Relaxed crystal structures

BiAsO3 (P21), relaxed in r2SCAN+D4:
{"group": "P2_1", "cell": {"a": 4.449, "b": 5.433, "c": 6.494, "beta": 103.89}, "sites": [["Bi", "2a", 0.8278, 0.36, 0.6902], ["As", "2a", 0.4163, 0.7895, 0.8349], ["O", "2a", 0.805, 0.7259, 0.8282], ["O", "2a", 0.3098, 1.0082, 0.6261], ["O", "2a", 0.282, 0.5222, 0.6814]]}

BiAsO3 (P-1), relaxed in r2SCAN+D4:
{"group": "P-1", "cell": {"a": 5.496, "b": 6.805, "c": 4.455, "alpha": 73.83, "beta": 94.83, "gamma": 105.47}, "sites": [["Bi", "2i", 0.7338, 0.7252, 0.1306], ["As", "2i", 0.2112, 0.8277, 0.6099], ["O", "2i", 0.3593, 0.617, 0.7199], ["O", "2i", 0.1428, 0.8412, 0.2091], ["O", "2i", 0.8908, 0.7008, 0.7111]]}

BiAsO2S (P21/c), relaxed in r2SCAN+D4:
{"group": "P2_1/n", "cell": {"a": 5.989, "b": 13.792, "c": 4.497, "beta": 94.13}, "sites": [["As", "4e", 0.7695, 0.4334, 0.5217], ["Bi", "4e", 0.3609, 0.3705, 0.0209], ["S", "4e", 1.0258, 0.3079, 0.532], ["O", "4e", 0.6976, 0.4429, 0.1341], ["O", "4e", 0.5124, 0.3773, 0.5821]]}

BiAsO2S (P21/c), relaxed in r2SCAN+D4:
{"group": "P2_1/n", "cell": {"a": 6.375, "b": 13.107, "c": 4.744, "beta": 106.43}, "sites": [["As", "4e", 0.7797, 0.443, 0.6122], ["Bi", "4e", 0.3264, 0.3779, -0.0371], ["O", "4e", 1.0121, 0.3792, 0.5905], ["O", "4e", 0.6544, 0.4689, 0.2304], ["S", "4e", 0.5572, 0.3071, 0.6205]]}

Bi2As2O5S (P-1), relaxed in r2SCAN+D4:
{"group": "P-1", "cell": {"a": 6.029, "b": 12.76, "c": 4.512, "alpha": 88.76, "beta": 101.23, "gamma": 88.03}, "sites": [["Bi", "2i", 0.3774, 0.3505, -0.0195], ["Bi", "2i", 0.8517, 0.1335, 0.4771], ["As", "2i", 0.7811, 0.4302, 0.6204], ["As", "2i", 0.2715, 0.0709, 0.0603], ["S", "2i", 0.0513, 0.3209, 0.4712], ["O", "2i", 0.642, 0.4703, 0.2562], ["O", "2i", 0.6092, 0.3247, 0.6787], ["O", "2i", 0.1883, 0.0553, 0.6575], ["O", "2i", 0.9991, 0.1314, 0.0642], ["O", "2i", 0.452, 0.1772, 0.0818]]}

Bi4As4O11S (Pc), relaxed in r2SCAN+D4:
{"group": "Pn", "cell": {"a": 5.564, "b": 25.629, "c": 4.499, "beta": 95.22}, "sites": [["Bi", "2a", 0.3332, 0.0692, 0.0199], ["Bi", "2a", 0.6629, 0.2095, 0.9792], ["Bi", "2a", 0.161, 0.3091, 0.4803], ["Bi", "2a", 0.835, 0.4505, 0.52], ["As", "2a", 0.7764, 0.0986, 0.5239], ["As", "2a", 0.2284, 0.177, 0.4582], ["As", "2a", 0.7258, 0.3413, 0.9576], ["As", "2a", 0.2693, 0.4179, 0.0429], ["S", "2a", 0.0163, 0.0254, 0.5291], ["O", "2a", 0.7006, 0.1056, 0.1366], ["O", "2a", 0.4907, 0.0738, 0.5809], ["O", "2a", 0.303, 0.1757, 0.8514], ["O", "2a", 0.5056, 0.2099, 0.407], ["O", "2a", 0.0231, 0.2303, 0.4237], ["O", "2a", 0.8054, 0.3442, 0.3494], ["O", "2a", -0.0017, 0.3071, 0.9037], ["O", "2a", 0.5193, 0.2883, 0.9314], ["O", "2a", 0.1912, 0.4155, 0.6509], ["O", "2a", 0.9972, 0.4524, 0.096], ["O", "2a", 0.4768, 0.4707, 0.0723]]}

Bi4As4O11S (P1), relaxed in r2SCAN+D4:
{"group": "P1", "cell": {"a": 5.663, "b": 12.727, "c": 4.521, "alpha": 90.05, "beta": 96.24, "gamma": 89.82}, "sites": [["Bi", "1a", 0.829, 0.135, 0.52], ["Bi", "1a", 0.3585, 0.3714, 0.0461], ["Bi", "1a", 0.6555, 0.6632, 1.0133], ["Bi", "1a", 0.1585, 0.8624, 0.5097], ["As", "1a", 0.2705, 0.0902, 0.0516], ["As", "1a", 0.7781, 0.452, 0.572], ["As", "1a", 0.2291, 0.5992, 0.4763], ["As", "1a", 0.7258, 0.9295, 0.9709], ["S", "1a", 0.0392, 0.3189, 0.5422], ["O", "1a", 0.1881, 0.0758, 0.6604], ["O", "1a", 0.9791, 0.1377, 0.0939], ["O", "1a", 0.4533, 0.2044, 0.082], ["O", "1a", 0.6952, 0.4681, 0.1882], ["O", "1a", 0.5319, 0.3736, 0.6295], ["O", "1a", 0.3086, 0.5928, 0.8659], ["O", "1a", 0.4913, 0.6721, 0.4254], ["O", "1a", 0.0195, 0.7044, 0.4499], ["O", "1a", 0.8075, 0.9373, 0.3646], ["O", "1a", -0.0044, 0.8606, 0.9247], ["O", "1a", 0.5187, 0.8256, 0.9484]]}

Bi4As4O11S (P-1), relaxed in r2SCAN+D4:
{"group": "P-1", "cell": {"a": 5.48, "b": 24.718, "c": 4.791, "alpha": 91.39, "beta": 96.14, "gamma": 88.79}, "sites": [["Bi", "2i", 0.8094, 0.9172, 0.0066], ["Bi", "2i", 0.3175, 0.8174, 0.5285], ["Bi", "2i", 0.6575, 0.6739, 0.5275], ["Bi", "2i", 0.1626, 0.5714, 1.016], ["As", "2i", 0.2557, 0.9526, 0.6268], ["As", "2i", 0.7547, 0.7834, 0.0778], ["As", "2i", 0.2229, 0.7067, 0.9771], ["As", "2i", 0.7303, 0.5388, 0.4605], ["S", "2i", 0.2631, 0.9639, 0.1675], ["O", "2i", 0.4769, 0.8968, 0.6575], ["O", "2i", -0.0123, 0.9128, 0.6132], ["O", "2i", -0.0306, 0.8355, 0.0768], ["O", "2i", 0.6579, 0.7772, 0.7105], ["O", "2i", 0.4989, 0.824, 0.1579], ["O", "2i", 0.0119, 0.6529, 0.9506], ["O", "2i", 0.3066, 0.7119, 0.3473], ["O", "2i", 0.4878, 0.6683, 0.909], ["O", "2i", 0.5125, 0.593, 0.4376], ["O", "2i", 0.8124, 0.5356, 0.8304], ["O", "2i", -0.0071, 0.5759, 0.3996]]}
